Relaxed point defects in ScYTl2Te4 (R-3m)

Each is one defect in a periodic cell, named by the atoms that it adds and removes. Nearby atoms may have rearranged, and its site needn't be the most stable one. Unless it was free, the lattice is the bulk crystal's, which may come from another functional.

Sc in place of one Te atom (Sc8Te27Tl14Y7, charge -3), relaxed in r2SCAN+rVV10:
56
Lattice="-10.8014 3.7417 0 -2.1603 11.2251 0 -2.1603 -1.2472 -16.1306" pbc="T T T"
Sc -8.639 2.451 -16.125
Sc -4.306 2.475 -16.086
Sc -6.516 5.808 -16.065
Sc -10.794 6.274 -16.065
Sc -13.001 9.998 -16.095
Sc -9.018 10.152 -15.983
Sc -6.354 8.817 -15.665
Te -8.779 4.867 -14.454
Te -12.927 5.046 -14.485
Te -12.877 12.476 -14.462
Te -6.501 1.38 -14.421
Te -4.299 4.89 -14.44
Te -11.03 8.737 -14.391
Tl -7.96 7.903 -13.375
Tl -6.54 10.781 -12.845
Tl -4.623 7.627 -12.742
Tl -10.892 3.737 -12.065
Tl -6.533 3.856 -12.11
Tl -10.733 11.16 -12.081
Tl -13.015 7.442 -12.025
Te -4.377 2.45 -9.801
Te -8.633 2.5 -9.793
Te -6.495 6.239 -9.803
Te -10.775 6.258 -9.798
Te -12.986 9.965 -9.799
Te -8.652 9.962 -9.778
Te -4.359 9.959 -9.821
Y -2.167 1.25 -8.07
Y -6.501 8.708 -8.062
Y -12.966 12.472 -8.06
Y -8.62 5.005 -8.015
Y -4.351 4.959 -8.037
Y -10.808 8.743 -8.006
Y -8.653 12.441 -7.994
Te -10.828 3.745 -6.272
Te -4.297 7.5 -6.287
Te -6.498 3.745 -6.151
Te -2.183 3.738 -6.199
Te -8.645 7.468 -6.191
Te -10.8 11.23 -6.174
Te -6.474 11.18 -6.25
Tl -4.317 2.324 -3.917
Tl -10.867 6.2 -3.859
Tl -2.187 6.312 -3.87
Tl -6.315 6.429 -3.892
Tl -4.313 9.959 -3.851
Tl -10.977 13.785 -3.852
Tl -8.498 9.887 -3.79
Te -8.437 5.165 -1.755
Te -4.287 4.791 -1.685
Te -8.821 12.478 -1.698
Te -10.824 8.747 -1.618
Te -2.205 1.132 -1.368
Te -2.298 8.767 -1.374
Te -6.325 8.846 -1.277
Sc -10.381 3.981 -0.071

Sc in place of one Te atom (Sc8Te27Tl14Y7, charge +2, atomic moments summing to 0.8 μB), relaxed in r2SCAN+rVV10:
56
Lattice="-10.8014 3.7417 0 -2.1603 11.2251 0 -2.1603 -1.2472 -16.1306" pbc="T T T"
Sc -8.686 2.513 -16.127
Sc -10.804 6.317 -16.104
Sc -12.965 9.936 -16.116
Te -6.506 1.239 -14.5
Te -8.684 4.974 -14.492
Te -4.4 5 -14.473
Te -12.981 5.071 -14.492
Sc -4.94 7.826 -14.544
Te -10.803 8.784 -14.474
Te -13.023 12.533 -14.483
Tl -8.351 7.636 -12.407
Tl -6.467 10.906 -12.433
Tl -6.519 3.682 -12.101
Tl -10.829 3.822 -12.07
Tl -12.964 7.481 -12.087
Tl -10.795 11.263 -12.094
Tl -4.373 7.512 -11.618
Te -4.35 2.472 -9.87
Te -8.666 9.989 -9.86
Te -8.675 2.523 -9.824
Te -6.547 6.21 -9.829
Te -10.795 6.282 -9.842
Te -13.004 9.999 -9.84
Te -4.357 10.029 -9.822
Y -6.499 1.254 -8.059
Y -6.527 8.739 -8.058
Y -2.183 1.324 -8.046
Y -8.698 4.989 -8.009
Y -4.372 4.963 -8.045
Y -10.797 8.749 -8.037
Y -12.975 12.508 -8.04
Te -10.86 3.772 -6.25
Te -4.334 7.504 -6.318
Te -10.818 11.246 -6.264
Te -6.495 11.214 -6.281
Te -6.524 3.745 -6.218
Te -2.191 3.8 -6.234
Te -8.669 7.496 -6.241
Tl -4.334 2.406 -4.031
Tl -10.873 6.259 -3.957
Tl -6.419 6.325 -4.035
Tl -2.178 6.326 -3.968
Tl -8.665 9.968 -3.967
Tl -4.359 9.969 -3.985
Tl -10.909 13.745 -4
Te -4.333 4.813 -1.704
Te -8.525 5.117 -1.707
Te -10.848 8.759 -1.59
Te -8.768 12.507 -1.634
Te -2.229 1.205 -1.523
Te -6.489 8.82 -1.526
Te -2.309 8.819 -1.35
Sc -10.641 4.07 -0.165
Sc -4.513 7.184 -0.189
Sc -6.701 11.352 -0.076
Sc -2.186 3.716 -0.003

Sc in place of one Te atom (Sc8Te27Tl14Y7, charge +4, atomic moments summing to 0.6 μB), relaxed in r2SCAN+rVV10:
56
Lattice="-10.8014 3.7417 0 -2.1603 11.2251 0 -2.1603 -1.2472 -16.1306" pbc="T T T"
Sc -10.787 6.33 -16.119
Te -6.528 1.242 -14.537
Te -4.356 4.886 -14.487
Te -12.948 5.013 -14.526
Te -8.668 4.986 -14.499
Sc -4.733 7.587 -14.53
Te -10.809 8.802 -14.499
Te -13.023 12.562 -14.52
Tl -6.571 3.713 -12.11
Tl -10.825 3.785 -12.069
Tl -12.96 7.477 -12.113
Tl -10.806 11.284 -12.098
Tl -8.662 7.519 -12.039
Tl -6.53 11.246 -12.035
Tl -4.4 7.508 -11.559
Te -4.357 2.491 -9.885
Te -13.026 10.001 -9.886
Te -8.664 2.529 -9.83
Te -6.543 6.21 -9.819
Te -10.804 6.276 -9.849
Te -8.687 10.005 -9.842
Te -4.355 10.021 -9.827
Y -12.96 12.508 -8.051
Y -6.507 1.269 -8.035
Y -2.209 1.307 -8.041
Y -8.688 4.984 -7.994
Y -4.371 4.986 -8.031
Y -6.535 8.74 -8.04
Y -10.81 8.756 -8.027
Te -10.874 3.776 -6.275
Te -2.197 3.801 -6.254
Te -4.32 7.511 -6.333
Te -10.818 11.248 -6.264
Te -6.495 11.214 -6.278
Te -6.508 3.755 -6.199
Te -8.685 7.496 -6.24
Tl -4.303 2.4 -4.052
Tl -6.39 6.36 -4.077
Tl -10.931 13.758 -4.07
Tl -10.896 6.25 -4
Tl -2.165 6.331 -4.014
Tl -8.657 9.958 -3.984
Tl -4.365 9.955 -4.023
Te -8.482 5.17 -1.781
Te -4.308 4.813 -1.732
Te -8.818 12.554 -1.696
Te -10.854 8.729 -1.62
Te -2.197 1.122 -1.483
Te -6.462 8.842 -1.492
Te -2.339 8.858 -1.269
Sc -10.504 4.124 -0.251
Sc -4.522 7.158 -0.198
Sc -10.745 11.116 -0.058
Sc -6.79 11.406 -0.134
Sc -2.17 3.632 -0.041
Sc -6.47 3.797 -0.034

Sc in place of one Tl atom (Sc8Te28Tl13Y7, charge +2), relaxed in r2SCAN+rVV10:
56
Lattice="-10.8014 3.7417 0 -2.1603 11.2251 0 -2.1603 -1.2472 -16.1306" pbc="T T T"
Te -6.429 1.232 -14.599
Te -12.999 4.955 -14.63
Te -8.642 5.046 -14.6
Te -4.32 5.049 -14.611
Te -10.749 8.702 -14.615
Te -6.481 8.739 -14.619
Te -13.015 12.441 -14.601
Tl -4.309 0.002 -12.165
Tl -10.81 3.718 -12.19
Tl -6.473 3.775 -12.162
Tl -12.968 7.454 -12.172
Tl -4.35 7.504 -12.161
Tl -10.793 11.226 -12.177
Tl -8.615 7.485 -12.15
Te -8.635 2.489 -9.773
Te -4.315 2.501 -9.769
Te -10.804 6.188 -9.812
Te -6.486 6.245 -9.753
Te -12.993 9.999 -9.817
Te -8.592 9.996 -9.803
Te -4.324 9.978 -9.777
Y -10.793 8.73 -8.072
Y -2.156 1.242 -7.993
Y -8.657 4.987 -7.997
Y -4.309 5.007 -8.003
Y -6.47 8.735 -7.982
Y -12.964 12.475 -8.003
Y -8.626 12.464 -8.005
Te -6.472 3.741 -6.274
Te -2.143 3.752 -6.268
Te -8.646 7.49 -6.257
Te -10.793 11.218 -6.269
Te -10.905 3.679 -6.021
Te -4.31 7.62 -6.007
Te -6.356 11.162 -6.001
Tl -8.534 2.483 -3.963
Tl -4.363 2.594 -3.96
Tl -2.1 6.142 -3.958
Tl -6.536 6.159 -3.968
Tl -10.745 6.315 -3.957
Tl -8.747 9.979 -3.96
Sc -4.327 9.972 -3.899
Te -2.163 1.067 -1.937
Te -6.345 8.807 -1.917
Te -2.317 8.808 -1.934
Te -8.641 4.975 -1.64
Te -4.336 4.994 -1.628
Te -10.805 8.727 -1.61
Te -8.635 12.473 -1.629
Sc -4.334 7.513 -0.1
Sc -6.453 11.226 -0.1
Sc -2.18 11.199 -0.111
Sc -6.484 3.739 -0.016
Sc -2.182 3.831 -0.024
Sc -8.692 7.424 -0.039
Sc -10.717 11.197 -0.024

Sc in place of one Tl atom (Sc8Te28Tl13Y7, charge +1, atomic moments summing to 0.7 μB), relaxed in r2SCAN+rVV10:
56
Lattice="-10.8014 3.7417 0 -2.1603 11.2251 0 -2.1603 -1.2472 -16.1306" pbc="T T T"
Te -6.444 1.23 -14.578
Te -12.965 4.974 -14.62
Te -8.628 5.033 -14.582
Te -4.322 5.014 -14.619
Te -10.757 8.72 -14.584
Te -6.479 8.737 -14.601
Te -13.007 12.442 -14.591
Tl -4.307 0.018 -12.182
Tl -10.805 3.723 -12.197
Tl -6.473 3.752 -12.176
Tl -12.969 7.475 -12.194
Tl -8.616 7.484 -12.162
Tl -4.351 7.485 -12.171
Tl -10.799 11.232 -12.188
Te -8.636 2.483 -9.781
Te -4.314 2.515 -9.77
Te -10.807 6.196 -9.818
Te -6.498 6.234 -9.761
Te -12.989 10.003 -9.822
Te -8.596 9.994 -9.811
Te -4.324 9.978 -9.79
Y -10.799 8.737 -8.071
Y -2.16 1.246 -7.997
Y -8.676 4.971 -7.993
Y -4.31 5.029 -7.992
Y -6.471 8.729 -7.994
Y -12.968 12.479 -7.993
Y -8.623 12.464 -8.008
Te -6.477 3.741 -6.27
Te -2.142 3.756 -6.265
Te -8.651 7.489 -6.264
Te -10.792 11.22 -6.265
Te -10.881 3.703 -6.076
Te -4.318 7.589 -6.064
Te -6.385 11.171 -6.055
Tl -8.564 2.492 -3.961
Tl -4.358 2.572 -3.962
Tl -6.523 6.171 -3.962
Tl -2.117 6.164 -3.953
Tl -10.75 6.298 -3.951
Tl -8.73 9.979 -3.959
Sc -4.339 9.979 -3.87
Te -2.157 1.136 -1.862
Te -2.303 8.806 -1.89
Te -6.397 8.769 -1.845
Te -8.635 4.974 -1.633
Te -4.332 4.981 -1.63
Te -10.797 8.731 -1.614
Te -8.643 12.467 -1.631
Sc -2.175 3.761 -0.05
Sc -8.633 7.463 -0.06
Sc -4.328 7.508 -0.096
Sc -6.438 11.214 -0.127
Sc -2.181 11.214 -0.096
Sc -6.478 3.733 -0.016
Sc -10.722 11.187 -0.01

Tl in place of one Te atom (Sc7Te27Tl15Y7, charge +1, atomic moments summing to 1 μB), relaxed in r2SCAN+rVV10:
56
Lattice="-10.8014 3.7417 0 -2.1603 11.2251 0 -2.1603 -1.2472 -16.1306" pbc="T T T"
Sc -8.641 2.5 -16.096
Sc -4.288 2.465 -16.114
Sc -10.79 6.273 -16.108
Sc -12.998 9.97 -16.115
Tl -6.486 8.74 -14.644
Te -6.464 1.267 -14.49
Te -12.933 5.01 -14.495
Te -8.642 4.985 -14.495
Te -4.313 4.967 -14.488
Te -10.823 8.754 -14.491
Te -12.954 12.466 -14.5
Tl -6.5 3.747 -12.152
Tl -8.574 7.536 -12.242
Tl -4.412 7.517 -12.232
Tl -6.496 11.136 -12.222
Tl -10.8 3.726 -12.137
Tl -12.963 7.481 -12.142
Tl -10.797 11.244 -12.148
Te -4.336 2.453 -9.903
Te -6.495 6.225 -9.862
Te -10.77 6.254 -9.894
Te -13.005 9.998 -9.906
Te -8.652 9.985 -9.858
Te -4.328 9.974 -9.864
Te -8.632 2.499 -9.842
Y -2.154 1.261 -8.098
Y -8.642 4.989 -8.055
Y -4.334 4.976 -8.09
Y -10.82 8.739 -8.087
Y -6.49 8.721 -8.077
Y -12.957 12.478 -8.081
Y -8.641 12.469 -8.053
Te -10.823 3.747 -6.294
Te -2.173 3.752 -6.295
Te -8.662 7.487 -6.274
Te -4.306 7.48 -6.31
Te -10.799 11.22 -6.27
Te -6.465 11.212 -6.297
Te -6.476 3.749 -6.242
Tl -4.284 2.417 -3.996
Tl -10.848 6.229 -3.955
Tl -6.424 6.316 -4.004
Tl -2.147 6.268 -3.959
Tl -8.601 9.946 -3.954
Tl -4.32 9.967 -3.953
Tl -10.877 13.741 -3.998
Te -8.551 5.064 -1.657
Te -8.746 12.518 -1.654
Te -4.31 4.874 -1.646
Te -10.802 8.73 -1.609
Te -2.16 1.16 -1.487
Te -6.399 8.787 -1.466
Te -2.233 8.76 -1.493
Sc -10.594 3.865 -0.056
Sc -4.305 7.24 -0.052
Sc -6.698 11.355 -0.05

Tl in place of one Te atom (Sc7Te27Tl15Y7, charge +3), relaxed in r2SCAN+rVV10:
56
Lattice="-10.8014 3.7417 0 -2.1603 11.2251 0 -2.1603 -1.2472 -16.1306" pbc="T T T"
Sc -4.26 2.437 -16.095
Sc -8.642 2.5 -16.099
Sc -10.768 6.324 -16.091
Sc -13.04 9.959 -16.103
Tl -6.528 8.66 -14.727
Te -6.483 1.189 -14.508
Te -12.919 4.982 -14.491
Te -8.571 5.025 -14.522
Te -4.377 4.993 -14.499
Te -10.776 8.791 -14.497
Te -13.004 12.508 -14.506
Tl -10.763 3.729 -12.11
Tl -6.507 3.714 -12.149
Tl -12.974 7.503 -12.135
Tl -10.805 11.277 -12.121
Tl -8.663 7.497 -12.001
Tl -4.345 7.483 -12.031
Tl -6.482 11.201 -12.035
Te -4.337 2.465 -9.899
Te -6.494 6.206 -9.861
Te -10.785 6.26 -9.882
Te -12.994 9.994 -9.89
Te -4.311 9.98 -9.867
Te -8.618 2.504 -9.827
Te -8.663 9.994 -9.847
Y -2.172 1.259 -8.092
Y -4.331 4.985 -8.072
Y -10.813 8.741 -8.061
Y -6.487 8.712 -8.089
Y -12.94 12.487 -8.078
Y -6.478 1.251 -8.037
Y -8.644 4.987 -8.045
Te -10.837 3.766 -6.305
Te -2.176 3.751 -6.283
Te -8.658 7.483 -6.268
Te -4.294 7.497 -6.327
Te -10.788 11.223 -6.257
Te -6.463 11.185 -6.314
Te -6.471 3.753 -6.216
Tl -4.296 2.347 -4.087
Tl -8.766 2.54 -4.081
Tl -6.385 6.353 -4.082
Tl -10.868 6.232 -3.991
Tl -2.135 6.275 -4.015
Tl -8.604 9.928 -3.988
Tl -4.305 9.974 -3.989
Te -4.285 4.743 -1.724
Te -8.463 5.13 -1.727
Te -8.856 12.561 -1.716
Te -10.802 8.736 -1.589
Te -2.154 1.083 -1.377
Te -6.357 8.808 -1.426
Te -2.289 8.812 -1.392
Sc -10.422 3.982 -0.152
Sc -4.31 7.051 -0.203
Sc -6.855 11.43 -0.183

Tl in place of one Te atom (Sc7Te27Tl15Y7, charge -1, atomic moments summing to 1 μB), relaxed in r2SCAN+rVV10:
56
Lattice="-10.8014 3.7417 0 -2.1603 11.2251 0 -2.1603 -1.2472 -16.1306" pbc="T T T"
Sc -12.868 2.529 -16.102
Sc -4.335 2.5 -16.128
Sc -6.5 6.218 -16.112
Sc -8.71 9.967 -16.118
Te -6.466 1.249 -14.511
Te -12.939 5.037 -14.513
Te -8.654 4.965 -14.526
Te -4.333 5.002 -14.509
Te -10.855 8.731 -14.522
Tl -6.45 8.781 -14.526
Te -12.891 12.469 -14.51
Tl -8.533 7.573 -12.46
Tl -4.423 7.619 -12.386
Tl -6.451 11.054 -12.325
Tl -10.81 3.777 -12.151
Tl -6.474 3.754 -12.166
Tl -10.784 11.201 -12.154
Tl -12.964 7.497 -12.144
Te -8.643 2.489 -9.851
Te -4.329 2.466 -9.862
Te -6.494 6.237 -9.861
Te -12.985 9.984 -9.856
Te -10.799 6.242 -9.84
Te -8.645 9.963 -9.846
Te -4.326 9.973 -9.841
Y -2.158 1.252 -8.067
Y -8.637 4.993 -8.063
Y -4.336 4.981 -8.081
Y -10.814 8.732 -8.07
Y -6.489 8.717 -8.071
Y -12.966 12.469 -8.067
Y -8.638 12.459 -8.066
Te -10.805 3.74 -6.271
Te -6.48 3.732 -6.26
Te -2.169 3.75 -6.265
Te -8.651 7.48 -6.258
Te -4.318 7.482 -6.278
Te -10.8 11.227 -6.267
Te -6.48 11.215 -6.27
Tl -6.462 6.252 -3.952
Tl -4.3 2.469 -3.933
Tl -10.836 6.225 -3.926
Tl -2.157 6.262 -3.935
Tl -8.631 9.96 -3.94
Tl -4.322 9.98 -3.92
Tl -10.838 13.715 -3.939
Te -8.605 5.01 -1.64
Te -4.316 4.969 -1.617
Te -10.821 8.729 -1.615
Te -6.486 8.73 -1.591
Te -2.189 8.744 -1.572
Te -8.681 12.466 -1.629
Te -2.157 1.217 -1.543
Sc -6.467 3.734 -0.01
Sc -8.649 7.48 -0.01
Sc -10.812 11.238 -0.003

Tl in place of one Te atom (Sc7Te27Tl15Y7, charge +2, atomic moments summing to 0.5 μB), relaxed in r2SCAN+rVV10:
56
Lattice="-10.8014 3.7417 0 -2.1603 11.2251 0 -2.1603 -1.2472 -16.1306" pbc="T T T"
Sc -4.275 2.439 -16.09
Sc -8.63 2.473 -16.101
Sc -10.793 6.28 -16.117
Sc -13.043 9.953 -16.109
Tl -6.38 9.074 -14.728
Te -6.458 1.17 -14.499
Te -12.925 4.994 -14.489
Te -8.605 4.992 -14.511
Te -4.388 5 -14.495
Te -10.851 8.738 -14.488
Te -12.929 12.471 -14.5
Tl -6.512 3.714 -12.16
Tl -8.599 7.558 -12.176
Tl -10.783 3.729 -12.126
Tl -12.993 7.491 -12.144
Tl -4.349 7.515 -12.099
Tl -10.788 11.249 -12.137
Tl -6.48 11.228 -12.021
Te -4.341 2.466 -9.885
Te -6.496 6.218 -9.872
Te -10.777 6.264 -9.9
Te -12.998 9.993 -9.893
Te -4.318 9.977 -9.855
Te -8.627 2.495 -9.837
Te -8.658 9.986 -9.846
Y -2.156 1.265 -8.093
Y -8.645 4.989 -8.062
Y -4.339 4.99 -8.075
Y -10.818 8.734 -8.069
Y -6.492 8.711 -8.08
Y -12.941 12.481 -8.077
Y -8.646 12.469 -8.039
Te -10.828 3.757 -6.302
Te -2.179 3.755 -6.281
Te -8.662 7.477 -6.267
Te -4.296 7.496 -6.32
Te -10.796 11.217 -6.259
Te -6.464 11.198 -6.307
Te -6.48 3.747 -6.232
Tl -6.393 6.327 -4.054
Tl -4.304 2.374 -4.047
Tl -10.86 6.216 -3.968
Tl -2.143 6.28 -3.977
Tl -8.605 9.927 -3.971
Tl -4.318 9.975 -3.966
Tl -10.916 13.739 -4.035
Te -4.29 4.801 -1.686
Te -8.475 5.093 -1.714
Te -8.803 12.518 -1.687
Te -10.819 8.72 -1.602
Te -6.411 8.757 -1.484
Te -2.164 1.092 -1.396
Te -2.282 8.772 -1.444
Sc -4.349 7.132 -0.153
Sc -10.441 3.902 -0.11
Sc -6.824 11.311 -0.116

Tl in place of one Y atom (Sc7Te28Tl15Y6, charge -2), relaxed in r2SCAN+rVV10:
56
Lattice="-10.8014 3.7417 0 -2.1603 11.2251 0 -2.1603 -1.2472 -16.1306" pbc="T T T"
Sc -4.323 2.489 -16.118
Sc -10.794 6.231 -16.121
Te -12.979 12.491 -14.552
Te -6.492 1.225 -14.537
Te -12.947 4.979 -14.508
Te -8.612 4.996 -14.537
Te -4.317 4.994 -14.506
Te -10.803 8.736 -14.507
Te -6.48 8.736 -14.527
Tl -12.971 7.475 -12.169
Tl -6.501 3.684 -12.132
Tl -10.743 3.752 -12.128
Tl -8.607 7.502 -12.093
Tl -4.359 7.515 -12.098
Tl -6.475 11.188 -12.094
Tl -10.839 11.253 -12.132
Te -6.496 6.075 -9.956
Te -8.769 10.058 -9.953
Te -10.798 6.268 -9.855
Te -13.003 9.969 -9.858
Te -4.181 10.057 -9.936
Te -8.64 2.473 -9.815
Te -4.305 2.473 -9.848
Y -2.167 1.227 -8.062
Y -8.636 5.006 -8.07
Y -4.343 5.01 -8.07
Y -10.777 8.737 -8.075
Tl -6.482 8.73 -8.065
Y -8.62 12.445 -8.064
Y -12.985 12.463 -8.058
Te -10.809 3.706 -6.275
Te -6.498 3.759 -6.283
Te -2.161 3.757 -6.319
Te -10.762 11.231 -6.274
Te -8.782 7.4 -6.195
Te -4.192 7.4 -6.181
Te -6.464 11.386 -6.176
Tl -4.3 2.552 -4
Tl -10.862 6.217 -4.005
Tl -2.124 6.204 -3.998
Tl -6.485 6.269 -4.036
Tl -8.607 9.942 -4.029
Tl -4.358 9.954 -4.04
Tl -10.793 13.723 -3.963
Te -2.195 1.237 -1.595
Te -8.653 4.994 -1.625
Te -4.312 5.01 -1.594
Te -10.786 8.704 -1.581
Te -6.484 8.722 -1.604
Te -2.159 8.721 -1.625
Te -8.645 12.464 -1.627
Sc -0.009 0.001 -0.014
Sc -6.48 3.743 -0.013
Sc -4.311 7.488 0
Sc -10.802 11.222 -0.001
Sc -6.492 11.217 0

Y in place of one Tl atom (Sc16Te64Tl31Y17, charge +2), relaxed in r2SCAN+rVV10:
128
Lattice="-17.2822 0 0 -8.6411 -14.9668 0 -8.6411 4.9889 16.1306" pbc="T T T"
Sc -19.444 -11.226 0.033
Sc -15.119 -11.229 0.031
Sc -17.283 -7.484 0.033
Sc 0.001 -0.002 -0.001
Te -10.781 -8.684 1.524
Te -6.499 -8.683 1.525
Te -12.913 -5.001 1.524
Te -8.639 -4.991 1.48
Te -4.37 -5 1.525
Te -10.769 -1.286 1.524
Te -6.512 -1.289 1.525
Te -21.619 -12.483 1.622
Te -17.28 -12.513 1.627
Te -12.944 -12.484 1.621
Te -8.64 -12.469 1.61
Te -19.477 -8.712 1.631
Te -15.086 -8.715 1.626
Te -17.281 -4.973 1.622
Te -15.118 -1.252 1.61
Te -2.164 -1.253 1.611
Tl -12.914 -9.979 3.948
Tl -8.642 -9.974 3.948
Tl -15.102 -6.203 3.95
Tl -10.776 -6.223 3.928
Tl -6.504 -6.222 3.929
Tl -12.959 -2.497 3.949
Tl -8.641 -2.522 3.928
Tl -4.323 -2.498 3.949
Tl -10.823 1.213 3.949
Tl -6.458 1.207 3.947
Tl -23.788 -13.736 3.966
Tl -10.776 -13.736 3.968
Tl -21.653 -9.979 3.951
Tl -17.283 -9.978 3.966
Tl -19.463 -6.197 3.951
Tl -17.28 -2.467 3.966
Te -28.059 -11.269 6.339
Te -23.788 -11.268 6.34
Te -15.076 -11.253 6.254
Te -19.49 -11.25 6.257
Te -25.922 -7.488 6.268
Te -21.621 -7.473 6.253
Te -12.942 -7.475 6.251
Te -17.284 -7.431 6.257
Te -23.758 -3.74 6.268
Te -19.418 -3.702 6.339
Te -15.146 -3.705 6.339
Te -10.802 -3.741 6.267
Te -21.556 0.001 6.337
Te -13.008 0 6.34
Te -8.639 -0.021 6.251
Te -17.281 -0.002 6.392
Y -17.282 -12.476 8.014
Y -19.446 -8.729 8.016
Y -15.119 -8.73 8.013
Y -23.765 -8.725 8.064
Y -10.797 -8.725 8.063
Y -21.61 -4.991 8.063
Y -17.283 -4.983 8.109
Y -12.952 -4.993 8.061
Y -8.64 -4.99 8.059
Y -19.45 -1.253 8.143
Y -15.113 -1.254 8.142
Y -10.795 -1.255 8.062
Y -6.485 -1.254 8.062
Y -21.597 2.489 8.105
Y -17.282 2.501 8.145
Y -12.967 2.491 8.106
Te -21.586 -9.968 9.834
Te -17.283 -9.979 9.789
Te -12.98 -9.968 9.83
Te -19.445 -6.258 9.835
Te -15.119 -6.261 9.832
Te -10.799 -6.239 9.85
Te -10.782 1.254 9.832
Te -6.501 1.255 9.831
Te -25.924 -9.958 9.878
Te -23.764 -6.238 9.85
Te -21.623 -2.506 9.877
Te -12.942 -2.51 9.876
Te -8.64 -2.498 9.85
Te -17.283 -2.413 10.083
Te -19.372 1.203 10.086
Te -15.196 1.202 10.084
Tl -28.162 -11.087 12.177
Tl -23.686 -11.093 12.176
Tl -30.242 -7.484 12.169
Tl -21.604 -7.484 12.168
Tl -17.283 -7.522 12.155
Tl -25.92 -7.448 12.183
Tl -19.521 -3.876 12.175
Tl -15.041 -3.88 12.175
Tl -28.05 -3.763 12.183
Tl -23.794 -3.763 12.183
Tl -25.924 -0.004 12.168
Tl -21.761 -0.001 12.176
Y -17.284 0 12.184
Tl -12.806 -0.005 12.174
Tl -10.77 3.758 12.155
Tl -6.513 3.759 12.153
Te -19.355 -1.194 14.258
Te -15.21 -1.196 14.256
Te -17.284 2.392 14.259
Te -32.405 -8.732 14.514
Te -28.083 -8.701 14.531
Te -23.759 -8.706 14.529
Te -19.44 -8.733 14.514
Te -30.219 -5.003 14.532
Te -21.624 -5.005 14.529
Te -17.281 -5.014 14.485
Te -28.06 -1.261 14.53
Te -23.788 -1.262 14.529
Te -25.923 2.496 14.514
Te -21.624 2.507 14.485
Te -12.939 2.506 14.486
Te -25.922 -4.99 14.569
Sc -17.283 -2.503 16.036
Sc -19.451 1.251 16.041
Sc -15.114 1.251 16.037
Sc -30.254 -9.978 16.119
Sc -25.923 -9.95 16.089
Sc -19.436 -6.247 16.118
Sc -15.127 -6.246 16.119
Sc -30.219 -2.509 16.091
Sc -21.629 -2.511 16.09
Sc -23.768 1.255 16.119
Sc -10.795 1.254 16.12
Sc -12.95 4.986 16.119

Te in place of one Sc atom (Sc15Te65Tl32Y16, charge +1), relaxed in r2SCAN+rVV10:
128
Lattice="-17.2822 0 0 -8.6411 -14.9668 0 -8.6411 4.9889 16.1306" pbc="T T T"
Sc -21.517 -14.964 0.002
Sc -23.717 -11.151 0.002
Sc -19.429 -11.219 0.005
Sc -15.128 -11.218 0.004
Sc -10.84 -11.157 0
Sc -17.282 -7.495 0.004
Sc -12.962 -7.483 0
Sc -4.321 -7.484 -0.001
Sc -8.642 0 -0.001
Te -0.001 0 0
Te -21.587 -12.463 1.611
Te -17.28 -12.475 1.606
Te -12.972 -12.469 1.61
Te -8.633 -12.408 1.604
Te -19.444 -8.732 1.606
Te -15.121 -8.732 1.607
Te -10.804 -8.718 1.625
Te -6.481 -8.715 1.629
Te -17.285 -5.002 1.607
Te -12.954 -4.999 1.625
Te -8.645 -4.99 1.617
Te -4.336 -4.997 1.627
Te -15.061 -1.276 1.614
Te -10.788 -1.259 1.629
Te -6.495 -1.256 1.627
Te -2.22 -1.281 1.597
Tl -23.743 -13.712 3.968
Tl -19.435 -13.705 3.962
Tl -15.129 -13.705 3.963
Tl -10.813 -13.711 3.965
Tl -21.587 -9.977 3.962
Tl -17.283 -9.978 3.956
Tl -12.978 -9.979 3.962
Tl -8.643 -9.953 4.003
Tl -19.435 -6.25 3.962
Tl -15.132 -6.25 3.961
Tl -10.802 -6.235 3.974
Tl -6.485 -6.235 3.976
Tl -17.282 -2.512 3.967
Tl -12.945 -2.508 4
Tl -8.637 -2.496 3.977
Tl -4.339 -2.506 4.007
Te -28.086 -11.224 6.274
Te -23.76 -11.224 6.272
Te -19.44 -11.222 6.283
Te -15.125 -11.222 6.284
Te -25.924 -7.481 6.281
Te -21.602 -7.483 6.281
Te -17.282 -7.485 6.284
Te -12.965 -7.484 6.283
Te -23.763 -3.743 6.285
Te -19.44 -3.744 6.274
Te -15.123 -3.744 6.275
Te -10.803 -3.74 6.279
Te -21.603 0.005 6.275
Te -17.279 0 6.267
Te -12.957 0.002 6.276
Te -8.641 0.007 6.285
Y -17.283 -12.467 8.072
Y -23.76 -8.739 8.063
Y -19.442 -8.731 8.069
Y -15.127 -8.732 8.071
Y -10.807 -8.738 8.065
Y -21.593 -4.988 8.064
Y -17.283 -4.989 8.065
Y -12.973 -4.989 8.066
Y -8.642 -4.988 8.065
Y -19.439 -1.245 8.059
Y -15.124 -1.246 8.06
Y -10.806 -1.238 8.067
Y -6.477 -1.239 8.065
Y -17.282 2.489 8.059
Y -12.962 2.495 8.065
Y -4.321 2.495 8.065
Te -25.924 -9.984 9.845
Te -10.803 -6.234 9.845
Te -21.601 -2.494 9.847
Te -17.284 -2.492 9.847
Te -12.965 -2.495 9.849
Te -8.642 -2.496 9.849
Te -19.441 1.244 9.846
Te -15.126 1.245 9.847
Te -21.609 -9.98 9.855
Te -17.287 -9.977 9.862
Te -12.962 -9.982 9.856
Te -23.763 -6.237 9.85
Te -19.444 -6.233 9.855
Te -15.125 -6.233 9.856
Te -10.806 1.247 9.858
Te -6.479 1.246 9.856
Tl -30.226 -7.471 12.122
Tl -21.621 -7.469 12.13
Tl -25.923 -0.024 12.127
Tl -25.929 -7.481 12.152
Tl -17.284 -7.465 12.162
Tl -28.081 -3.742 12.154
Tl -23.764 -3.743 12.156
Tl -19.435 -3.728 12.168
Tl -15.132 -3.728 12.168
Tl -21.588 0.001 12.167
Tl -17.283 0 12.174
Tl -12.979 -0.001 12.168
Tl -23.753 3.734 12.165
Tl -19.436 3.728 12.167
Tl -15.131 3.728 12.167
Tl -10.823 3.736 12.162
Te -32.347 -8.696 14.532
Te -28.071 -8.722 14.502
Te -23.778 -8.719 14.499
Te -19.504 -8.702 14.516
Te -30.23 -4.981 14.502
Te -25.92 -4.988 14.513
Te -21.612 -4.978 14.504
Te -17.281 -4.976 14.522
Te -28.084 -1.262 14.502
Te -23.762 -1.259 14.505
Te -19.444 -1.247 14.523
Te -15.122 -1.246 14.523
Te -25.933 2.431 14.524
Te -21.594 2.491 14.519
Te -17.285 2.496 14.523
Te -12.979 2.485 14.517
Sc -17.283 -2.483 16.126
Sc -23.726 1.18 16.129
Sc -19.437 1.24 16.126
Sc -15.136 1.242 16.124
Sc -10.848 1.174 16.127
Sc -13.049 4.987 16.127
